Relaxed structures: Fm-3m NaH(100) on P4/ncc Sr3SiO5(101)

8 cells of NaH(100) on 1 of Sr3SiO5(101), with [011] along [010]; the film is strained by +2.6% and −4.9% in the plane and +0.3% along its normal. The learned potential PET-MAD placed the film on the substrate, for up to three pairs of terminations. DFT then relaxed up to 6 Å on each side of the interface, with the rest of the substrate held and the rest of the film rigid, and the same atoms of each slab alone.

The interface (64 H, 64 Na, 70 O, 14 Si and 42 Sr atoms), relaxed in r2SCAN+rVV10:
254
Lattice="6.9025 0 0 0 12.8065 0 0 0 51.2" pbc="T T F"
O 0.039 10.204 6.537
O 4.913 7.38 6.621
O 1.435 1.945 6.729
Sr 4.877 10.963 7.021
O 6.032 0.419 7.314
Sr 1.24 4.508 7.267
O 2.392 6.673 7.282
Sr 0.262 8.153 7.39
O 6.032 3.084 7.529
Si 3.61 7.797 7.493
O 3.035 9.324 7.503
Si 0.074 1.722 7.601
Sr 3.732 1.694 7.738
Sr 1.332 11.625 7.696
Sr 4.837 5.219 8.002
O 3.433 12.399 8.704
O 2.819 3.827 8.947
O 4.115 7.47 9.037
O 0.599 1.483 9.147
O 0.006 5.536 9.058
O 5.654 10.284 9.338
O 0.731 8.526 10.005
Sr 2.15 6.468 10.062
Sr 5.641 12.787 10.058
Sr 3.366 9.832 10.22
O 4.463 2.217 10.276
Si 3.455 3.498 10.434
Si 6.835 9.906 10.389
O 0.984 11.162 10.351
Sr 6.849 3.432 10.534
Sr 2.138 0.495 10.797
O 4.251 4.858 10.838
Sr 5.6 7.003 10.837
O 2.375 3.058 11.582
O 3.451 7.875 11.737
O 6.178 9.651 11.878
O 4.176 12.027 11.9
O 0 0.997 12.041
O 1.076 5.813 12.196
Sr 4.731 1.924 12.967
O 6.178 3.948 12.972
Sr 1.28 8.327 12.967
Si 0 5.366 13.342
Sr 3.451 5.429 13.302
O 2.375 10.541 13.268
Si 3.451 11.769 13.342
O 5.826 6.595 13.417
Sr 0 11.706 13.383
O 2.726 0.381 13.713
Sr 1.28 2.405 13.718
Sr 4.731 8.808 13.718
O 4.527 11.322 14.489
O 3.451 3.332 14.644
O 0.725 5.108 14.785
O 2.726 7.484 14.807
O 0 9.26 14.948
O 5.826 1.27 15.103
Sr 5.623 3.784 15.874
Sr 2.172 10.187 15.874
O 0.725 12.211 15.879
Si 0 0.823 16.249
Sr 3.451 0.886 16.209
O 4.527 5.997 16.175
Si 3.451 7.226 16.249
O 1.076 2.051 16.324
Sr 0 7.163 16.29
Sr 2.172 4.265 16.625
O 4.176 8.644 16.62
Sr 5.623 10.668 16.625
O 2.375 6.779 17.396
O 3.451 11.595 17.551
O 6.178 0.565 17.692
O 4.176 2.941 17.714
O 0 4.717 17.855
O 1.076 9.534 18.01
Sr 4.731 5.644 18.781
O 6.178 7.668 18.786
Sr 1.28 12.048 18.781
O 2.375 1.454 19.082
Sr 3.451 9.15 19.116
Sr 0 2.62 19.197
Si 3.451 2.683 19.157
Si 0 9.086 19.157
O 5.826 10.315 19.231
O 2.726 4.101 19.527
Sr 1.28 6.125 19.532
Sr 4.731 12.528 19.532
O 4.527 2.236 20.303
O 3.451 7.052 20.458
O 0.725 8.828 20.599
O 2.726 11.204 20.621
O 6.886 0.221 20.652
O 5.803 4.988 21.035
Sr 2.145 1.079 21.655
O 0.777 3.166 21.668
Sr 5.607 7.514 21.75
Sr 3.398 4.621 21.986
Si 0.041 4.549 22.122
O 4.451 9.678 22.119
Si 3.417 10.945 22.082
O 1.093 5.795 22.196
Sr 6.837 11.013 22.164
Sr 5.614 1.606 22.407
Sr 2.189 8.036 22.426
O 4.24 12.323 22.427
O 2.238 10.614 23.146
O 0.646 0.515 23.43
O 3.428 2.482 23.459
O 4.009 6.586 23.465
O 6.347 4.24 23.621
O 0.02 8.404 23.709
Sr 1.352 2.862 24.638
Sr 4.846 9.247 24.814
Si 0.11 0.175 24.945
O 6.421 11.463 24.945
Sr 3.623 12.729 24.932
Si 3.54 6.332 25.023
Sr 0.293 6.392 25.029
O 2.577 4.992 25.142
O 5.782 1.249 25.211
Sr 4.723 3.498 25.266
Sr 1.379 9.855 25.311
O 2.644 7.645 25.42
O 1.392 0.596 25.863
O 4.902 6.097 25.893
O 3.471 10.716 25.977
H 6.555 8.952 26.786
H 0.088 3.434 26.927
H 3.71 2.979 27.524
Na 5.351 10.936 27.515
Na 5.801 1.248 27.695
Na 2.117 4.681 27.726
H 0.445 6.274 27.825
Na 2.102 1.192 27.912
Na 2.266 7.704 27.894
Na 5.481 4.87 28.003
Na 5.298 7.63 27.956
Na 2.515 11.099 28.031
H 3.988 12.798 28.026
H 0.371 12.181 28.178
H 3.784 9.24 28.339
H 3.679 6.085 28.394
H 2.09 1.419 30.259
H 5.629 1.457 30.277
Na 3.835 2.99 30.27
H 5.598 4.557 30.322
H 2.047 4.516 30.36
Na 0.417 6.207 30.367
H 2.026 7.809 30.442
H 5.613 7.75 30.404
H 2.156 11.005 30.439
Na 0.373 12.514 30.374
Na 3.942 12.6 30.376
Na 0.386 2.989 30.509
Na 3.777 6.199 30.501
Na 0.366 9.421 30.475
Na 3.856 9.376 30.475
H 5.565 10.962 30.515
Na 2.116 1.383 32.821
Na 5.567 1.383 32.821
H 0.39 2.983 32.821
H 3.841 2.983 32.821
Na 2.116 4.584 32.821
Na 5.567 4.584 32.821
H 0.39 6.185 32.821
H 3.841 6.185 32.821
Na 2.116 7.786 32.821
Na 5.567 7.786 32.821
H 0.39 9.387 32.821
H 3.841 9.387 32.821
Na 2.116 10.987 32.821
Na 5.567 10.987 32.821
H 0.39 12.588 32.821
H 3.841 12.588 32.821
H 2.116 1.383 35.206
H 5.567 1.383 35.206
Na 0.39 2.983 35.206
Na 3.841 2.983 35.206
H 2.116 4.584 35.206
H 5.567 4.584 35.206
Na 0.39 6.185 35.206
Na 3.841 6.185 35.206
H 2.116 7.786 35.206
H 5.567 7.786 35.206
Na 0.39 9.387 35.206
Na 3.841 9.387 35.206
H 2.116 10.987 35.206
H 5.567 10.987 35.206
Na 0.39 12.588 35.206
Na 3.841 12.588 35.206
Na 2.116 1.383 37.592
Na 5.567 1.383 37.592
H 0.39 2.983 37.592
H 3.841 2.983 37.592
Na 2.116 4.584 37.592
Na 5.567 4.584 37.592
H 0.39 6.185 37.592
H 3.841 6.185 37.592
Na 2.116 7.786 37.592
Na 5.567 7.786 37.592
H 0.39 9.387 37.592
H 3.841 9.387 37.592
Na 2.116 10.987 37.592
Na 5.567 10.987 37.592
H 0.39 12.588 37.592
H 3.841 12.588 37.592
H 2.116 1.383 39.978
H 5.567 1.383 39.978
Na 0.39 2.983 39.978
Na 3.841 2.983 39.978
H 2.116 4.584 39.978
H 5.567 4.584 39.978
Na 0.39 6.185 39.978
Na 3.841 6.185 39.978
H 2.116 7.786 39.978
H 5.567 7.786 39.978
Na 0.39 9.387 39.978
Na 3.841 9.387 39.978
H 2.116 10.987 39.978
H 5.567 10.987 39.978
Na 0.39 12.588 39.978
Na 3.841 12.588 39.978
H 0.395 2.993 42.348
H 3.846 2.993 42.348
H 0.395 6.194 42.348
H 3.846 6.194 42.348
H 0.395 9.396 42.348
H 3.846 9.396 42.348
H 0.395 12.598 42.348
H 3.846 12.598 42.348
Na 2.125 1.389 42.355
Na 5.576 1.389 42.355
Na 2.125 4.591 42.355
Na 5.576 4.591 42.355
Na 2.125 7.792 42.355
Na 5.576 7.792 42.355
Na 2.125 10.994 42.355
Na 5.576 10.994 42.355
H 2.115 1.386 44.745
H 5.566 1.386 44.745
Na 0.393 2.983 44.728
Na 3.844 2.983 44.728
H 2.115 4.588 44.745
H 5.566 4.588 44.745
Na 0.393 6.185 44.728
Na 3.844 6.185 44.728
H 2.115 7.789 44.745
H 5.566 7.789 44.745
Na 0.393 9.386 44.728
Na 3.844 9.386 44.728
H 2.115 10.991 44.745
H 5.566 10.991 44.745
Na 0.393 12.588 44.728
Na 3.844 12.588 44.728

The strained slab of Fm-3m NaH(100) alone (64 H and 64 Na atoms), relaxed in r2SCAN+rVV10:
128
Lattice="6.9025 0 0 0 12.8065 0 0 0 30.24" pbc="T T F"
Na 2.125 1.389 6.798
Na 5.571 1.395 6.801
H 0.392 2.998 6.79
H 3.843 2.996 6.785
Na 2.124 4.594 6.8
Na 5.572 4.589 6.799
H 0.391 6.198 6.787
H 3.84 6.197 6.786
Na 2.124 7.794 6.798
Na 5.569 7.794 6.793
H 0.394 9.397 6.787
H 3.842 9.399 6.777
Na 2.125 10.993 6.795
Na 5.574 10.993 6.791
H 0.4 12.6 6.777
H 3.849 12.601 6.789
H 2.115 1.389 9.177
H 5.566 1.389 9.177
Na 0.394 2.988 9.178
Na 3.84 2.981 9.174
H 2.119 4.591 9.18
H 5.567 4.591 9.179
Na 0.393 6.189 9.172
Na 3.846 6.187 9.174
H 2.12 7.794 9.178
H 5.566 7.794 9.171
Na 0.394 9.387 9.172
Na 3.843 9.39 9.171
H 2.118 10.995 9.177
H 5.569 10.994 9.173
Na 0.391 12.587 9.171
Na 3.845 12.589 9.174
Na 2.117 1.386 11.539
Na 5.568 1.386 11.539
H 0.391 2.987 11.539
H 3.843 2.987 11.539
Na 2.117 4.587 11.539
Na 5.568 4.587 11.539
H 0.391 6.188 11.539
H 3.843 6.188 11.539
Na 2.117 7.789 11.539
Na 5.568 7.789 11.539
H 0.391 9.39 11.539
H 3.843 9.39 11.539
Na 2.117 10.991 11.539
Na 5.568 10.991 11.539
H 0.391 12.591 11.539
H 3.843 12.591 11.539
H 2.117 1.386 13.924
H 5.568 1.386 13.924
Na 0.391 2.987 13.924
Na 3.843 2.987 13.924
H 2.117 4.587 13.924
H 5.568 4.587 13.924
Na 0.391 6.188 13.924
Na 3.843 6.188 13.924
H 2.117 7.789 13.924
H 5.568 7.789 13.924
Na 0.391 9.39 13.924
Na 3.843 9.39 13.924
H 2.117 10.991 13.924
H 5.568 10.991 13.924
Na 0.391 12.591 13.924
Na 3.843 12.591 13.924
Na 2.117 1.386 16.31
Na 5.568 1.386 16.31
H 0.391 2.987 16.31
H 3.843 2.987 16.31
Na 2.117 4.587 16.31
Na 5.568 4.587 16.31
H 0.391 6.188 16.31
H 3.843 6.188 16.31
Na 2.117 7.789 16.31
Na 5.568 7.789 16.31
H 0.391 9.39 16.31
H 3.843 9.39 16.31
Na 2.117 10.991 16.31
Na 5.568 10.991 16.31
H 0.391 12.591 16.31
H 3.843 12.591 16.31
H 2.117 1.386 18.696
H 5.568 1.386 18.696
Na 0.391 2.987 18.696
Na 3.843 2.987 18.696
H 2.117 4.587 18.696
H 5.568 4.587 18.696
Na 0.391 6.188 18.696
Na 3.843 6.188 18.696
H 2.117 7.789 18.696
H 5.568 7.789 18.696
Na 0.391 9.39 18.696
Na 3.843 9.39 18.696
H 2.117 10.991 18.696
H 5.568 10.991 18.696
Na 0.391 12.591 18.696
Na 3.843 12.591 18.696
Na 2.126 1.392 21.073
Na 5.577 1.392 21.073
H 0.397 2.996 21.066
H 3.848 2.996 21.066
Na 2.126 4.594 21.073
Na 5.577 4.594 21.073
H 0.397 6.198 21.066
H 3.848 6.198 21.066
Na 2.126 7.796 21.073
Na 5.577 7.796 21.073
H 0.397 9.399 21.066
H 3.848 9.399 21.066
Na 2.126 10.997 21.073
Na 5.577 10.997 21.073
H 0.397 12.601 21.066
H 3.848 12.601 21.066
Na 0.394 2.986 23.446
Na 3.845 2.986 23.446
Na 0.394 6.188 23.446
Na 3.845 6.188 23.446
Na 0.394 9.39 23.446
Na 3.845 9.39 23.446
Na 0.394 12.591 23.446
Na 3.845 12.591 23.446
H 2.116 1.389 23.463
H 5.568 1.389 23.463
H 2.116 4.591 23.463
H 5.568 4.591 23.463
H 2.116 7.793 23.463
H 5.568 7.793 23.463
H 2.116 10.994 23.463
H 5.568 10.994 23.463

The interface (64 H, 64 Na, 70 O, 14 Si and 42 Sr atoms), relaxed in r2SCAN+rVV10:
254
Lattice="6.9025 0 0 0 12.8065 0 0 0 51.84" pbc="T T F"
O 3.534 3.871 6.766
O 4.79 8.494 7.006
O 1.488 1.2 7.138
Sr 1.462 4.569 7.292
O 2.409 6.963 7.597
Sr 4.686 11.008 7.639
O 5.939 0.323 7.758
Sr 3.76 1.854 7.836
Si 3.482 8.158 7.929
Si 0.165 1.524 8.001
O 6.424 3.02 7.983
O 2.616 9.567 8.136
Sr 4.738 5.146 8.173
Sr 0.108 8.036 8.196
Sr 1.379 11.719 8.406
O 6.867 5.875 9.238
O 3.454 12.253 9.243
O 4.155 7.676 9.362
O 2.54 3.96 9.491
O 0.629 1.247 9.572
O 5.985 10.261 9.558
Sr 2.205 6.45 10.424
Sr 5.593 0.062 10.477
O 4.439 2.294 10.556
O 0.827 8.516 10.562
Sr 0.039 3.459 10.69
Si 3.406 3.544 10.809
Sr 3.406 9.89 10.789
Si 0.044 9.915 10.854
O 1.066 11.172 10.939
O 4.243 4.891 11.211
Sr 5.581 6.952 11.216
Sr 2.171 0.564 11.269
O 2.375 3.058 11.981
O 3.451 7.875 12.136
O 6.178 9.651 12.277
O 4.176 12.027 12.299
O 0 0.997 12.44
O 1.076 5.813 12.594
Sr 4.731 1.924 13.365
O 6.178 3.948 13.371
Sr 1.28 8.327 13.365
Si 0 5.366 13.741
Sr 3.451 5.429 13.701
O 2.375 10.541 13.667
Si 3.451 11.769 13.741
O 5.826 6.595 13.815
Sr 0 11.706 13.782
O 2.726 0.381 14.111
Sr 1.28 2.405 14.117
Sr 4.731 8.808 14.117
O 4.527 11.322 14.888
O 3.451 3.332 15.043
O 0.725 5.108 15.184
O 2.726 7.484 15.206
O 0 9.26 15.347
O 5.826 1.27 15.502
Sr 5.623 3.784 16.273
Sr 2.172 10.187 16.273
O 0.725 12.211 16.278
Si 0 0.823 16.648
Sr 3.451 0.886 16.608
O 4.527 5.997 16.574
Si 3.451 7.226 16.648
O 1.076 2.051 16.723
Sr 0 7.163 16.689
Sr 2.172 4.265 17.024
O 4.176 8.644 17.018
Sr 5.623 10.668 17.024
O 2.375 6.779 17.795
O 3.451 11.595 17.95
O 6.178 0.565 18.091
O 4.176 2.941 18.113
O 0 4.717 18.253
O 1.076 9.534 18.409
Sr 4.731 5.644 19.18
O 6.178 7.668 19.185
Sr 1.28 12.048 19.18
O 2.375 1.454 19.481
Sr 3.451 9.15 19.515
Sr 0 2.62 19.596
Si 3.451 2.683 19.555
Si 0 9.086 19.555
O 5.826 10.315 19.63
O 2.726 4.101 19.925
Sr 1.28 6.125 19.931
Sr 4.731 12.528 19.931
O 4.527 2.236 20.702
O 3.451 7.052 20.857
O 0.725 8.828 20.998
O 2.726 11.204 21.02
O 0 0.193 21.077
O 6.014 5.023 21.167
Sr 5.608 7.5 22.031
Sr 2.152 1.042 22.083
O 0.839 3.132 22.114
Si 0.003 4.499 22.427
O 4.486 9.661 22.373
Sr 3.49 4.555 22.512
Si 3.479 10.935 22.454
Sr 6.835 10.953 22.517
Sr 5.658 1.572 22.806
O 1.037 5.722 22.784
Sr 2.152 7.999 22.81
O 4.299 12.308 22.775
O 5.901 4.122 23.647
O 4.069 6.736 23.742
O 2.461 10.58 23.692
O 3.46 2.2 23.92
O 0.668 0.403 23.966
O 6.842 8.588 24.026
Sr 4.764 9.208 24.971
Sr 1.328 2.893 25.06
O 6.058 11.337 25.235
Sr 3.612 0.076 25.314
Sr 0.197 6.262 25.279
Si 3.568 6.5 25.293
O 2.937 5.006 25.402
Si 0.063 12.71 25.413
O 2.386 7.627 25.538
Sr 4.822 3.428 25.737
Sr 1.227 9.815 25.667
O 5.96 1.113 25.883
O 4.855 6.931 26.193
O 1.372 12.361 26.329
O 0.018 4.243 26.421
H 2.983 2.313 26.921
H 3.515 9.831 27.234
Na 1.905 4.435 27.827
H 0.188 9.337 27.915
Na 2.414 7.541 28.043
Na 5.609 7.484 28.247
Na 5.487 11.006 28.207
Na 1.784 1.141 28.294
Na 5.684 1.206 28.299
H 3.842 12.62 28.277
H 0.597 6.33 28.425
Na 1.985 11.21 28.387
Na 6.033 4.597 28.475
H 3.875 5.595 28.537
H 0.322 2.735 28.772
H 0.176 12.4 28.816
H 5.536 7.731 30.621
Na 0.374 9.306 30.648
H 2.193 7.77 30.662
H 2.128 10.868 30.721
H 2.143 1.268 30.828
Na 3.835 6.015 30.752
Na 0.51 6.117 30.78
H 5.474 10.83 30.767
Na 3.836 12.535 30.772
H 5.459 1.323 30.866
Na 0.408 2.882 30.894
Na 3.811 2.933 30.904
H 2.121 4.479 30.933
H 5.621 4.522 30.861
Na 3.827 9.302 30.922
Na 0.312 12.526 30.911
Na 2.11 1.297 33.231
Na 5.561 1.297 33.231
H 0.384 2.898 33.231
H 3.836 2.898 33.231
Na 2.11 4.499 33.231
Na 5.561 4.499 33.231
H 0.384 6.1 33.231
H 3.836 6.1 33.231
Na 2.11 7.7 33.231
Na 5.561 7.7 33.231
H 0.384 9.301 33.231
H 3.836 9.301 33.231
Na 2.11 10.902 33.231
Na 5.561 10.902 33.231
H 0.384 12.503 33.231
H 3.836 12.503 33.231
H 2.11 1.297 35.617
H 5.561 1.297 35.617
Na 0.384 2.898 35.617
Na 3.836 2.898 35.617
H 2.11 4.499 35.617
H 5.561 4.499 35.617
Na 0.384 6.1 35.617
Na 3.836 6.1 35.617
H 2.11 7.7 35.617
H 5.561 7.7 35.617
Na 0.384 9.301 35.617
Na 3.836 9.301 35.617
H 2.11 10.902 35.617
H 5.561 10.902 35.617
Na 0.384 12.503 35.617
Na 3.836 12.503 35.617
Na 2.11 1.297 38.002
Na 5.561 1.297 38.002
H 0.384 2.898 38.002
H 3.836 2.898 38.002
Na 2.11 4.499 38.002
Na 5.561 4.499 38.002
H 0.384 6.1 38.002
H 3.836 6.1 38.002
Na 2.11 7.7 38.002
Na 5.561 7.7 38.002
H 0.384 9.301 38.002
H 3.836 9.301 38.002
Na 2.11 10.902 38.002
Na 5.561 10.902 38.002
H 0.384 12.503 38.002
H 3.836 12.503 38.002
H 2.11 1.297 40.388
H 5.561 1.297 40.388
Na 0.384 2.898 40.388
Na 3.836 2.898 40.388
H 2.11 4.499 40.388
H 5.561 4.499 40.388
Na 0.384 6.1 40.388
Na 3.836 6.1 40.388
H 2.11 7.7 40.388
H 5.561 7.7 40.388
Na 0.384 9.301 40.388
Na 3.836 9.301 40.388
H 2.11 10.902 40.388
H 5.561 10.902 40.388
Na 0.384 12.503 40.388
Na 3.836 12.503 40.388
Na 2.119 1.304 42.765
Na 5.571 1.304 42.765
H 0.39 2.907 42.758
H 3.841 2.907 42.758
Na 2.119 4.505 42.765
Na 5.571 4.505 42.765
H 0.39 6.109 42.758
H 3.841 6.109 42.758
Na 2.119 7.707 42.765
Na 5.571 7.707 42.765
H 0.39 9.31 42.758
H 3.841 9.31 42.758
Na 2.119 10.909 42.765
Na 5.571 10.909 42.765
H 0.39 12.512 42.758
H 3.841 12.512 42.758
Na 0.387 2.898 45.138
Na 3.838 2.898 45.138
Na 0.387 6.099 45.138
Na 3.838 6.099 45.138
Na 0.387 9.301 45.138
Na 3.838 9.301 45.138
Na 0.387 12.503 45.138
Na 3.838 12.503 45.138
H 2.109 1.301 45.156
H 5.561 1.301 45.156
H 2.109 4.502 45.156
H 5.561 4.502 45.156
H 2.109 7.704 45.156
H 5.561 7.704 45.156
H 2.109 10.906 45.156
H 5.561 10.906 45.156
